Relaxed point defects in AgKSnMgO4 (P21/c)

Each is one defect in a periodic cell, named by the atoms that it adds and removes. Nearby atoms may have rearranged, and its site needn't be the most stable one. Unless it was free, the lattice is the bulk crystal's, which may come from another functional.

Pd in place of one Ag atom (Ag15K16Mg16O64PdSn16, charge +3), loosely relaxed in r2SCAN+rVV10:
128
Lattice="0.0028 6.3089 -10.9041 -0.0028 6.3089 10.9041 12.3019 6.3089 0.0613" pbc="T T T"
O 1.828 7.15 -9.482
O 0.407 7.325 -9.076
O 4.081 8.592 -8.651
Sn 9.162 11.795 -8.53
Sn 3.065 7.032 -7.664
O 8.071 10.306 -7.656
Ag 0.002 5.495 -6.77
O 2.053 5.525 -6.764
O 2.039 8.637 -6.803
K 6.152 8.672 -6.827
O 10.221 11.793 -6.767
O 4.164 7.146 -5.897
O 4.174 10.214 -5.882
Mg 9.261 13.465 -5.856
Sn 9.178 10.195 -5.821
Mg 3.059 5.469 -4.956
Sn 3.091 8.728 -4.982
O 8.083 8.718 -4.951
O 8.121 11.795 -4.949
O 2.045 3.92 -4.055
O 2.053 7.131 -4.087
K 6.156 7.107 -4.111
O 2.053 10.229 -4.075
K 6.082 10.273 -4.007
O 10.216 10.29 -4.009
Ag 12.302 10.262 -3.992
O 10.222 13.391 -4.045
Ag 12.278 13.396 -4.048
O 4.158 8.63 -3.168
O 4.171 5.555 -3.142
Mg 9.187 8.66 -3.149
O 4.179 11.882 -3.145
Sn 9.184 11.898 -3.115
Mg 9.221 14.939 -3.146
Mg 3.042 3.987 -2.252
Sn 3.073 7.039 -2.265
O 8.053 7.052 -2.26
Mg 3.079 10.28 -2.258
O 8.108 10.299 -2.191
O 8.093 13.381 -2.232
Ag 0.057 11.589 -1.781
O 2.041 8.635 -1.363
K 6.139 8.69 -1.372
O 2.069 11.817 -1.358
O 1.976 2.325 -1.347
O 2.042 5.537 -1.335
K 6.047 5.502 -1.279
Ag 12.21 8.612 -1.251
O 10.177 8.668 -1.296
K 6.062 11.842 -1.277
O 10.22 11.801 -1.29
Ag 12.3 11.819 -1.277
Ag 12.27 14.943 -1.331
O 10.215 15.017 -1.324
Mg 9.016 7.171 -0.539
O 4.159 3.908 -0.431
O 4.15 7.14 -0.443
O 4.164 10.203 -0.408
Sn 9.182 10.224 -0.386
O 4.045 13.451 -0.382
Mg 9.196 13.457 -0.416
Sn 9.193 16.504 -0.402
Sn 3.033 2.47 0.448
Mg 3.044 5.496 0.485
O 8.189 5.551 0.547
Sn 3.064 8.711 0.461
O 8.153 8.67 0.53
Mg 3.032 11.734 0.452
O 8.085 11.779 0.522
O 8.07 15.068 0.494
Pd 11.55 6.438 0.558
O 2.036 3.951 1.395
K 6.036 3.951 1.445
O 2.021 7.132 1.372
K 6.142 7.112 1.362
O 2.003 10.219 1.376
O 10.193 10.292 1.439
Ag 12.284 10.325 1.446
K 6.135 13.42 1.353
O 10.189 13.41 1.399
Ag 12.247 13.424 1.41
Ag 12.273 16.519 1.447
O 10.21 16.568 1.444
K 6.045 10.275 1.45
O 4.166 5.569 2.313
O 4.132 8.634 2.279
O 4.091 11.885 2.266
Sn 9.167 11.91 2.333
Mg 9.166 14.921 2.333
Mg 9.108 8.791 2.375
O 8.231 7.103 3.108
Mg 3.035 3.993 3.215
Sn 3.056 7.048 3.198
Mg 3.026 10.282 3.216
O 8.061 13.378 3.213
O 8.075 10.321 3.254
O 2.033 5.541 4.12
O 2.023 8.643 4.1
K 6.154 8.656 4.087
O 10.218 8.725 4.1
Ag 12.274 8.676 4.113
O 10.183 15.016 4.131
Ag 12.244 14.982 4.147
K 6.062 5.531 4.185
K 6.057 11.82 4.166
O 10.201 11.814 4.151
Ag 12.286 11.845 4.163
O 4.142 7.148 5.01
O 4.172 10.201 5.037
Mg 9.179 13.457 5.038
Sn 9.18 10.22 5.063
Mg 3.055 5.482 5.932
Sn 3.065 8.726 5.921
O 8.107 8.714 5.926
O 8.101 11.786 5.976
Ag 0.005 3.883 6.688
O 2.019 7.128 6.821
K 6.168 7.115 6.81
Ag 12.252 13.433 6.842
K 6.074 10.256 6.903
O 10.225 10.305 6.888
O 10.201 13.408 6.876
O 4.129 8.62 7.757
Sn 9.18 11.899 7.764
Sn 3.049 7.039 8.64
O 8.137 10.351 8.714
K 6.149 8.66 9.533
O 10.264 11.868 9.749

Pd in place of one Ag atom (Ag15K16Mg16O64PdSn16, charge +2, atomic moments summing to 0.9 μB), loosely relaxed in r2SCAN+rVV10:
128
Lattice="0.0028 6.3089 -10.9041 -0.0028 6.3089 10.9041 12.3019 6.3089 0.0613" pbc="T T T"
O 1.821 7.137 -9.484
O 0.362 7.314 -9.04
O 4.078 8.588 -8.655
Sn 9.242 11.824 -8.552
Sn 3.045 7.04 -7.663
O 8.106 10.327 -7.667
O 2.066 5.519 -6.757
O 2.047 8.648 -6.792
K 6.158 8.684 -6.84
Ag 0.015 5.5 -6.741
O 10.234 11.802 -6.739
O 4.168 7.153 -5.9
O 4.189 10.215 -5.88
Mg 9.256 13.468 -5.859
Sn 9.183 10.201 -5.835
Mg 3.063 5.468 -4.955
Sn 3.088 8.734 -4.982
O 8.069 8.726 -4.965
O 8.111 11.799 -4.953
O 2.054 3.919 -4.058
O 2.059 7.13 -4.088
K 6.154 7.112 -4.119
O 2.064 10.236 -4.068
K 6.084 10.276 -4.01
O 10.206 10.292 -4.015
Ag 12.298 10.258 -4.003
O 10.214 13.398 -4.044
Ag 12.276 13.401 -4.044
O 4.166 8.628 -3.167
Mg 9.184 8.663 -3.159
O 4.179 5.559 -3.142
O 4.189 11.885 -3.142
Sn 9.183 11.898 -3.124
Mg 9.215 14.942 -3.145
Mg 3.039 3.986 -2.252
Sn 3.072 7.04 -2.264
O 8.039 7.049 -2.272
Mg 3.082 10.278 -2.258
O 8.094 10.306 -2.196
O 8.08 13.379 -2.239
Ag 0.055 11.632 -1.737
O 1.989 2.324 -1.357
O 2.046 8.637 -1.362
K 6.143 8.689 -1.372
O 2.072 11.812 -1.364
O 2.052 5.538 -1.335
K 6.046 5.498 -1.277
Ag 12.211 8.616 -1.284
O 10.159 8.673 -1.313
K 6.062 11.845 -1.274
O 10.209 11.804 -1.297
Ag 12.298 11.822 -1.287
Ag 12.264 14.945 -1.333
O 10.201 15.01 -1.327
Mg 9.009 7.174 -0.541
O 4.159 3.9 -0.426
O 4.161 7.141 -0.444
O 4.172 10.2 -0.41
Sn 9.184 10.222 -0.394
O 4.045 13.45 -0.382
Mg 9.191 13.451 -0.42
Sn 9.179 16.489 -0.398
Sn 3.015 2.465 0.449
Mg 3.045 5.492 0.482
O 8.182 5.537 0.536
Sn 3.067 8.71 0.462
O 8.147 8.673 0.534
Mg 3.025 11.735 0.453
O 8.078 11.773 0.521
O 8.051 15.047 0.488
Pd 11.466 6.423 0.622
K 6.131 13.417 1.349
O 2.033 3.952 1.397
K 6.055 3.955 1.449
O 2.031 7.128 1.37
K 6.156 7.101 1.367
O 2.022 10.214 1.383
O 10.187 10.293 1.436
Ag 12.279 10.312 1.447
O 10.182 13.402 1.395
Ag 12.247 13.403 1.415
O 10.211 16.52 1.425
Ag 12.285 16.471 1.441
K 6.045 10.275 1.451
O 4.173 5.565 2.309
O 4.146 8.628 2.279
O 4.091 11.895 2.269
Sn 9.165 11.912 2.334
Mg 9.169 14.926 2.33
Mg 9.107 8.792 2.381
O 8.236 7.101 3.107
Mg 3.036 3.991 3.215
Sn 3.06 7.043 3.196
Mg 3.03 10.283 3.214
O 8.051 13.382 3.212
O 8.062 10.338 3.259
O 2.045 5.54 4.122
O 2.034 8.641 4.098
K 6.164 8.656 4.083
O 10.2 8.733 4.111
Ag 12.262 8.702 4.144
O 10.187 15.009 4.132
K 6.09 5.536 4.165
K 6.051 11.829 4.165
O 10.193 11.821 4.153
Ag 12.288 11.841 4.16
Ag 12.25 14.981 4.151
O 4.155 7.149 5.005
O 4.185 10.198 5.035
Mg 9.181 13.463 5.041
Sn 9.181 10.227 5.066
Mg 3.061 5.481 5.931
Sn 3.067 8.725 5.919
O 8.096 8.725 5.929
O 8.09 11.79 5.974
Ag 0.006 3.892 6.72
O 2.034 7.124 6.816
K 6.172 7.116 6.802
Ag 12.254 13.43 6.833
K 6.075 10.257 6.903
O 10.218 10.307 6.897
O 10.192 13.404 6.878
O 4.14 8.62 7.753
Sn 9.176 11.898 7.766
Sn 3.051 7.04 8.637
O 8.125 10.349 8.712
K 6.143 8.658 9.53
O 10.259 11.86 9.757

Pd in place of one Ag atom (Ag31K32Mg32O128PdSn32, charge +1), relaxed in r2SCAN+rVV10:
256
Lattice="-12.3046 0 10.8428 -12.2991 0 -10.9654 -0.0028 -12.6179 10.9041" pbc="T T T"
Ag -12.32 -3.945 -6.889
O -14.353 -0.813 -6.885
Ag -12.279 -0.76 -6.917
O -10.231 -0.771 -6.857
Sn -15.396 -2.418 -5.975
O -16.474 -0.835 -5.073
Mg -9.222 -0.831 -5.031
O -14.38 -5.537 -4.176
Ag -12.321 -5.519 -4.161
O -14.365 -2.331 -4.157
O -10.234 -5.489 -4.148
Ag -12.278 -2.361 -4.143
O -10.221 -2.383 -4.127
Mg -15.378 -3.984 -3.265
O -8.121 -3.994 -3.24
Sn -15.397 -0.733 -3.25
O -8.101 -0.746 -3.209
O -16.498 -5.566 -2.364
Sn -9.203 -5.573 -2.325
O -16.48 -2.312 -2.341
Mg -9.222 -2.326 -2.308
K -18.404 -3.95 -1.505
Ag -12.326 -10.29 -1.375
O -14.363 -7.134 -1.423
Ag -12.279 -7.099 -1.412
O -10.224 -7.084 -1.397
O -10.235 -3.977 -1.422
K -6.105 -3.951 -1.444
O -14.381 -3.924 -1.45
Ag -12.322 -3.943 -1.434
K -18.496 -0.796 -1.403
O -14.367 -0.818 -1.429
Ag -12.28 -0.79 -1.411
O -10.221 -0.773 -1.399
K -6.198 -0.796 -1.343
Sn -15.397 -8.728 -0.522
Mg -15.379 -5.478 -0.541
O -8.122 -5.471 -0.512
O -20.41 -2.405 -0.542
Sn -15.399 -2.418 -0.523
O -8.1 -2.408 -0.483
Sn -3.092 -2.414 -0.465
O -16.479 -7.157 0.392
Mg -9.226 -7.136 0.418
O -16.501 -3.903 0.36
Sn -9.203 -3.89 0.401
O -4.192 -3.888 0.424
Mg -21.524 -0.833 0.357
O -16.483 -0.839 0.387
Mg -9.222 -0.831 0.419
O -4.155 -0.82 0.456
K -18.406 -5.513 1.221
O -14.312 -11.848 1.284
Pd -12.319 -11.827 1.304
O -10.29 -11.797 1.31
O -14.36 -8.652 1.3
Ag -12.284 -8.742 1.316
O -10.234 -8.702 1.328
O -14.381 -5.542 1.276
Ag -12.322 -5.524 1.291
O -10.236 -5.492 1.305
K -6.104 -5.512 1.283
O -22.53 -2.376 1.266
K -18.497 -2.357 1.322
Ag -12.279 -2.363 1.312
O -10.22 -2.385 1.328
O -14.368 -2.333 1.299
K -6.198 -2.355 1.38
O -2.052 -2.324 1.36
Mg -15.376 -10.284 2.186
O -8.139 -10.314 2.207
O -8.109 -7.064 2.242
Sn -15.398 -7.044 2.203
O -20.428 -3.988 2.151
Mg -15.379 -3.982 2.184
O -8.12 -3.997 2.215
Mg -3.076 -3.985 2.247
O -20.421 -0.737 2.174
Sn -15.4 -0.734 2.202
O -8.099 -0.747 2.245
Sn -3.091 -0.74 2.268
O -16.478 -11.863 3.067
Sn -9.208 -11.881 3.132
O -16.476 -8.626 3.114
Mg -9.226 -8.633 3.146
Sn -21.507 -5.574 3.066
O -16.498 -5.564 3.087
Sn -9.204 -5.574 3.126
O -4.198 -5.559 3.148
Mg -21.525 -2.33 3.083
O -16.482 -2.313 3.115
Mg -9.222 -2.326 3.145
O -4.173 -2.31 3.173
K -18.408 -10.261 3.945
K -18.405 -3.951 3.948
Ag -12.327 -10.289 3.956
O -10.249 -10.288 4.023
K -6.103 -10.26 4.008
O -14.373 -10.236 3.994
K -18.501 -7.105 4.047
O -14.363 -7.131 4.023
Ag -12.28 -7.099 4.037
O -22.542 -3.972 3.966
O -10.235 -3.976 4.031
O -14.381 -3.925 4.002
Ag -12.323 -3.942 4.017
K -6.106 -3.95 4.008
K -18.498 -0.797 4.045
O -14.368 -0.818 4.026
Ag -12.281 -0.789 4.036
O -10.226 -7.083 4.051
K -6.197 -7.104 4.109
O -2.076 -3.92 4.062
O -10.222 -0.772 4.054
K -6.198 -0.794 4.106
Mg -15.378 -11.787 4.912
O -8.129 -11.781 4.936
O -20.404 -8.718 4.911
Sn -15.398 -8.725 4.928
O -20.425 -5.466 4.878
Mg -15.38 -5.476 4.913
O -8.124 -5.472 4.939
O -20.41 -2.402 4.903
Sn -15.399 -2.418 4.927
O -8.109 -8.724 4.964
Sn -3.098 -8.727 4.99
Mg -3.078 -5.48 4.972
O -8.102 -2.407 4.973
O -16.496 -10.213 5.802
Mg -21.527 -7.139 5.81
O -16.479 -7.149 5.84
Sn -21.507 -3.89 5.79
O -16.5 -3.898 5.814
O -16.48 -0.838 5.844
Sn -9.208 -10.201 5.853
O -4.2 -10.211 5.874
O -4.18 -7.15 5.905
Mg -9.225 -7.139 5.87
Sn -9.206 -3.89 5.853
O -4.196 -3.9 5.872
Mg -9.225 -0.831 5.87
K -18.408 -11.822 6.674
O -14.378 -11.845 6.723
Ag -12.324 -11.828 6.744
K -6.105 -11.822 6.734
O -22.526 -8.696 6.721
O -14.368 -8.644 6.747
K -18.407 -5.514 6.674
O -14.382 -5.538 6.729
Ag -12.324 -5.519 6.743
K -6.105 -5.512 6.734
O -10.24 -11.8 6.753
K -18.501 -8.669 6.774
Ag -12.282 -8.677 6.76
O -10.225 -8.695 6.776
K -6.198 -8.668 6.834
O -2.066 -8.645 6.816
O -10.238 -5.49 6.756
K -18.501 -2.358 6.772
Ag -12.281 -2.36 6.771
O -10.224 -2.383 6.783
K -6.199 -2.357 6.834
O -14.368 -2.33 6.755
O -20.431 -10.306 7.615
Mg -15.38 -10.291 7.637
O -20.407 -7.057 7.636
Mg -15.38 -3.983 7.636
O -8.126 -10.306 7.663
Mg -3.08 -10.291 7.696
O -8.105 -7.059 7.693
Sn -15.4 -7.043 7.658
Sn -3.097 -7.045 7.715
O -8.125 -3.995 7.668
Sn -15.399 -0.733 7.654
O -8.11 -0.748 7.705
Sn -21.511 -11.883 8.518
O -16.503 -11.869 8.533
Mg -21.529 -8.632 8.534
O -16.501 -5.557 8.54
Sn -9.206 -11.885 8.582
O -4.195 -11.87 8.602
O -16.483 -8.623 8.564
Mg -9.225 -8.635 8.597
O -4.176 -8.63 8.635
Sn -9.206 -5.576 8.576
O -16.478 -2.307 8.573
Mg -9.228 -2.329 8.597
O -22.553 -10.288 9.428
K -18.407 -10.261 9.402
Ag -12.325 -10.254 9.473
O -10.237 -10.285 9.481
K -6.107 -10.26 9.462
O -14.384 -10.233 9.453
O -2.073 -10.239 9.522
K -18.501 -7.106 9.499
O -14.369 -7.127 9.478
Ag -12.282 -7.102 9.491
O -10.223 -7.08 9.505
O -10.241 -3.973 9.485
O -14.378 -3.92 9.456
Ag -12.323 -3.946 9.469
O -14.359 -0.811 9.485
O -10.234 -0.769 9.514
K -6.201 -7.104 9.558
Ag -12.283 -0.747 9.56
O -20.445 -11.785 10.346
Mg -15.382 -11.787 10.363
O -8.122 -11.779 10.393
Mg -3.078 -11.788 10.42
O -20.415 -8.72 10.362
Sn -15.402 -8.727 10.381
O -8.103 -8.718 10.421
Mg -15.381 -5.479 10.364
O -8.126 -5.467 10.391
Sn -21.512 -10.199 11.241
O -16.506 -10.209 11.262
Sn -9.206 -10.2 11.306
O -4.179 -10.226 11.332
O -16.485 -7.146 11.293
Mg -9.225 -7.14 11.322
Sn -9.207 -3.892 11.305
K -18.403 -11.821 12.127
O -14.385 -11.846 12.18
Ag -12.326 -11.828 12.195
O -10.237 -11.799 12.209
K -6.112 -11.821 12.186
K -18.5 -8.667 12.226
Ag -12.282 -8.674 12.217
O -10.223 -8.694 12.231
O -14.371 -8.641 12.203
O -14.384 -5.533 12.18
Ag -12.326 -5.514 12.194
O -10.239 -5.486 12.208
Ag -12.278 -2.297 12.217
K -6.202 -8.669 12.285
Mg -15.383 -10.292 13.089
O -8.123 -10.305 13.121
O -8.104 -7.054 13.147
Sn -15.402 -7.044 13.106
O -16.506 -11.87 13.99
Sn -9.206 -11.884 14.032
O -16.485 -8.622 14.02
Mg -9.225 -8.635 14.048
Ag -12.326 -10.254 14.918
O -10.238 -10.285 14.937
O -14.385 -10.233 14.907
O -14.371 -7.128 14.929
Ag -12.283 -7.102 14.942
O -10.224 -7.081 14.958
Mg -15.384 -11.786 15.813
O -8.125 -11.779 15.85
Sn -9.208 -10.2 16.757
O -14.381 -11.844 17.635
Ag -12.327 -11.826 17.644
O -10.245 -11.8 17.666
Ag -12.285 -8.677 17.675

Pd in place of one Ag atom (Ag31K32Mg32O128PdSn32, charge -1), relaxed in r2SCAN+rVV10:
256
Lattice="-12.3046 0 10.8428 -12.2991 0 -10.9654 -0.0028 -12.6179 10.9041" pbc="T T T"
Ag -12.276 -0.737 -6.954
Ag -12.319 -3.918 -6.904
O -14.388 -0.82 -6.869
O -10.195 -0.778 -6.842
Sn -15.403 -2.415 -5.981
O -16.494 -0.841 -5.054
Mg -9.216 -0.829 -5.038
O -14.385 -5.538 -4.176
Ag -12.323 -5.519 -4.163
Ag -12.278 -2.352 -4.164
O -14.371 -2.333 -4.153
O -10.231 -5.49 -4.147
O -10.214 -2.385 -4.123
Mg -15.381 -3.982 -3.27
Sn -15.403 -0.735 -3.252
O -8.117 -3.996 -3.233
O -8.098 -0.749 -3.207
O -16.505 -5.557 -2.368
Sn -9.201 -5.576 -2.324
O -16.484 -2.315 -2.336
Mg -9.22 -2.326 -2.308
K -18.406 -3.953 -1.505
O -14.386 -3.924 -1.451
O -14.375 -7.126 -1.428
Ag -12.281 -7.125 -1.398
O -10.217 -7.08 -1.399
O -10.232 -3.975 -1.42
K -6.105 -3.95 -1.443
Ag -12.323 -3.949 -1.439
K -18.5 -0.796 -1.405
O -14.37 -0.819 -1.427
Ag -12.279 -0.79 -1.421
O -10.217 -0.771 -1.399
Ag -12.327 -10.311 -1.334
K -6.193 -0.794 -1.343
Sn -15.409 -8.73 -0.524
Mg -15.384 -5.479 -0.541
O -8.118 -5.47 -0.51
O -20.388 -2.415 -0.549
Sn -15.403 -2.418 -0.525
O -8.1 -2.408 -0.481
Sn -3.107 -2.414 -0.458
O -16.494 -7.14 0.383
Mg -9.219 -7.146 0.42
O -16.504 -3.898 0.36
Sn -9.2 -3.892 0.403
O -4.212 -3.908 0.417
Mg -21.531 -0.826 0.359
O -16.483 -0.838 0.39
Mg -9.22 -0.83 0.418
O -4.195 -0.839 0.449
K -18.407 -5.513 1.221
O -14.38 -11.842 1.273
Pd -12.322 -11.826 1.307
O -10.23 -11.802 1.302
Ag -12.284 -8.791 1.318
O -10.202 -8.684 1.33
O -14.392 -8.634 1.298
O -14.387 -5.534 1.276
Ag -12.323 -5.548 1.289
O -10.23 -5.49 1.305
K -6.105 -5.513 1.283
O -22.497 -2.39 1.271
K -18.502 -2.357 1.32
Ag -12.28 -2.369 1.313
O -10.218 -2.384 1.327
O -14.371 -2.333 1.298
K -6.191 -2.356 1.384
O -2.087 -2.342 1.359
Mg -15.369 -10.297 2.183
O -8.107 -10.304 2.216
Sn -15.406 -7.044 2.2
O -8.09 -7.049 2.246
O -20.41 -4.004 2.158
Mg -15.382 -3.984 2.185
O -8.119 -3.993 2.215
Mg -3.082 -3.977 2.244
O -20.386 -0.748 2.183
Sn -15.403 -0.735 2.203
O -8.101 -0.748 2.243
Sn -3.085 -0.724 2.257
O -16.514 -11.872 3.086
Sn -9.212 -11.886 3.117
O -16.498 -8.613 3.118
Mg -9.218 -8.64 3.142
Sn -21.501 -5.573 3.066
O -16.507 -5.557 3.086
Sn -9.201 -5.577 3.128
O -4.203 -5.561 3.147
Mg -21.516 -2.321 3.083
O -16.483 -2.313 3.115
Mg -9.221 -2.326 3.145
O -4.19 -2.315 3.177
K -18.403 -10.259 3.947
Ag -12.326 -10.318 3.909
K -18.406 -3.95 3.948
O -10.214 -10.281 4.036
K -6.11 -10.26 4.006
O -14.407 -10.231 4.009
K -18.501 -7.102 4.048
O -14.374 -7.125 4.025
Ag -12.28 -7.125 4.025
O -22.53 -3.976 3.971
Ag -12.324 -3.95 4.018
O -10.233 -3.976 4.03
K -6.105 -3.951 4.008
O -14.387 -3.922 4.003
K -18.503 -0.794 4.046
O -14.37 -0.818 4.024
Ag -12.28 -0.79 4.048
O -10.215 -7.081 4.055
K -6.196 -7.105 4.108
O -2.085 -3.926 4.063
O -10.218 -0.773 4.054
K -6.192 -0.795 4.107
Mg -15.389 -11.787 4.907
O -8.111 -11.777 4.945
O -20.402 -8.717 4.907
Sn -15.407 -8.728 4.927
O -20.42 -5.472 4.882
Mg -15.383 -5.48 4.909
O -8.118 -5.469 4.943
O -20.391 -2.416 4.915
Sn -15.403 -2.416 4.932
O -8.091 -8.709 4.975
Sn -3.102 -8.725 4.99
Mg -3.081 -5.475 4.972
O -8.1 -2.409 4.967
O -16.515 -10.206 5.822
Sn -9.199 -10.2 5.848
Mg -21.524 -7.14 5.81
O -16.49 -7.144 5.842
Sn -21.502 -3.891 5.793
O -16.505 -3.901 5.811
O -16.487 -0.839 5.837
O -4.203 -10.208 5.871
Mg -9.221 -7.141 5.871
O -4.185 -7.146 5.899
Sn -9.202 -3.891 5.854
O -4.206 -3.901 5.873
Mg -9.219 -0.829 5.873
K -18.408 -11.821 6.674
O -14.39 -11.845 6.729
Ag -12.325 -11.829 6.71
K -6.107 -11.821 6.733
O -22.519 -8.692 6.719
Ag -12.281 -8.686 6.741
K -18.409 -5.51 6.674
O -14.388 -5.535 6.728
Ag -12.325 -5.519 6.742
K -6.106 -5.514 6.734
O -10.233 -11.799 6.759
K -18.5 -8.664 6.773
O -10.218 -8.695 6.78
K -6.199 -8.668 6.834
O -14.374 -8.641 6.753
O -2.073 -8.641 6.81
O -10.233 -5.491 6.758
K -18.498 -2.357 6.774
O -10.217 -2.385 6.778
K -6.198 -2.361 6.834
O -14.372 -2.333 6.75
Ag -12.28 -2.35 6.793
O -20.413 -10.303 7.597
Mg -15.386 -10.291 7.636
O -20.402 -7.056 7.634
Mg -15.385 -3.98 7.64
O -8.118 -10.303 7.671
Mg -3.084 -10.292 7.7
O -8.101 -7.055 7.699
Sn -15.405 -7.043 7.651
Sn -3.104 -7.044 7.717
O -8.119 -3.996 7.666
Sn -15.405 -0.734 7.658
O -8.091 -0.747 7.686
Sn -21.499 -11.885 8.524
O -16.505 -11.87 8.542
Mg -21.523 -8.64 8.54
O -16.508 -5.563 8.536
Sn -9.202 -11.881 8.575
O -4.214 -11.869 8.591
O -16.487 -8.621 8.569
Mg -9.224 -8.635 8.595
O -4.196 -8.615 8.621
Sn -9.203 -5.572 8.583
O -16.495 -2.32 8.561
Mg -9.219 -2.322 8.597
O -22.519 -10.283 9.414
K -18.412 -10.259 9.4
Ag -12.326 -10.253 9.46
O -10.235 -10.284 9.484
K -6.104 -10.261 9.461
O -14.388 -10.232 9.454
O -2.105 -10.226 9.506
K -18.502 -7.105 9.5
O -14.375 -7.126 9.477
Ag -12.283 -7.095 9.489
O -10.22 -7.082 9.506
O -10.234 -3.976 9.482
O -14.39 -3.922 9.455
Ag -12.327 -3.918 9.482
O -14.392 -0.822 9.473
O -10.2 -0.778 9.498
K -6.2 -7.105 9.56
Ag -12.282 -0.72 9.612
O -20.408 -11.777 10.33
Mg -15.385 -11.787 10.362
O -8.123 -11.779 10.393
Mg -3.07 -11.786 10.429
O -20.397 -8.718 10.36
Sn -15.406 -8.726 10.38
O -8.103 -8.717 10.422
Mg -15.386 -5.474 10.362
O -8.119 -5.473 10.394
Sn -21.516 -10.206 11.25
O -16.504 -10.209 11.265
Sn -9.203 -10.2 11.305
O -4.218 -10.207 11.325
O -16.488 -7.149 11.293
Mg -9.224 -7.138 11.324
Sn -9.201 -3.887 11.307
K -18.417 -11.821 12.125
O -14.388 -11.845 12.18
Ag -12.326 -11.828 12.194
O -10.236 -11.799 12.209
K -6.099 -11.822 12.188
K -18.507 -8.67 12.224
Ag -12.283 -8.668 12.218
O -10.221 -8.694 12.232
O -14.373 -8.642 12.202
O -14.39 -5.537 12.179
Ag -12.326 -5.488 12.194
O -10.233 -5.491 12.21
Ag -12.277 -2.238 12.221
K -6.196 -8.668 12.287
Mg -15.386 -10.291 13.089
O -8.123 -10.304 13.118
O -8.102 -7.06 13.148
Sn -15.405 -7.041 13.106
O -16.504 -11.869 13.99
Sn -9.203 -11.883 14.033
O -16.486 -8.622 14.017
Mg -9.224 -8.635 14.05
Ag -12.326 -10.252 14.929
O -10.236 -10.284 14.935
O -14.389 -10.232 14.906
O -14.375 -7.127 14.929
Ag -12.283 -7.094 14.946
O -10.221 -7.081 14.957
Mg -15.385 -11.787 15.817
O -8.121 -11.778 15.841
Sn -9.203 -10.201 16.761
O -14.39 -11.846 17.631
Ag -12.326 -11.827 17.677
O -10.232 -11.799 17.66
Ag -12.284 -8.688 17.699
